Relaxed crystal structures

HfRhPb (F-43m), relaxed in r2SCAN:
{"group": "F-43m", "cell": {"a": 6.383}, "sites": [["Hf", "4a", 0, 0, 0], ["Pb", "4b", 0.5, 0.5, 0.5], ["Rh", "4c", 0.25, 0.25, 0.25]]}

HfRhIn (F-43m), relaxed in r2SCAN:
{"group": "F-43m", "cell": {"a": 6.324}, "sites": [["Hf", "4a", 0, 0, 0], ["In", "4b", 0.5, 0.5, 0.5], ["Rh", "4c", 0.25, 0.25, 0.25]]}

HfRhGe (F-43m), relaxed in r2SCAN:
{"group": "F-43m", "cell": {"a": 6.077}, "sites": [["Hf", "4a", 0, 0, 0], ["Ge", "4b", 0.5, 0.5, 0.5], ["Rh", "4c", 0.25, 0.25, 0.25]]}

Hf4Rh5Sn4 (P-43m), relaxed in r2SCAN:
{"group": "P-43m", "cell": {"a": 6.332}, "sites": [["Hf", "4e", 0.2535, 0.2535, 0.2535], ["Sn", "4e", 0.7439, 0.7439, 0.7439], ["Rh", "1a", 0, 0, 0], ["Rh", "1b", 0.5, 0.5, 0.5], ["Rh", "3d", 0.5, 0, 0]]}

HfRuRh2 (P3121), relaxed in r2SCAN:
{"group": "P3_121", "cell": {"a": 5.548, "c": 6.775}, "sites": [["Hf", "3a", 0.3397, 0, "1/3"], ["Ru", "3a", 0.8426, 0, "1/3"], ["Rh", "6c", 0.3366, 0.4994, 0.3334]]}

Hf2Rh (I4/mcm), relaxed in r2SCAN:
{"group": "I4/mcm", "cell": {"a": 6.414, "c": 5.67}, "sites": [["Hf", "8h", 0.1714, 0.6714, 0], ["Rh", "4a", 0, 0, 0.25]]}

LuHf3Rh2 (Fmm2), relaxed in r2SCAN:
{"group": "Fmm2", "cell": {"a": 5.725, "b": 9.548, "c": 8.828}, "sites": [["Lu", "4a", 0, 0, 0.175], ["Hf", "4a", 0, 0, 0.8206], ["Hf", "8c", 0, 0.3374, 0.0135], ["Rh", "8b", 0.25, 0.25, 0.2702]]}
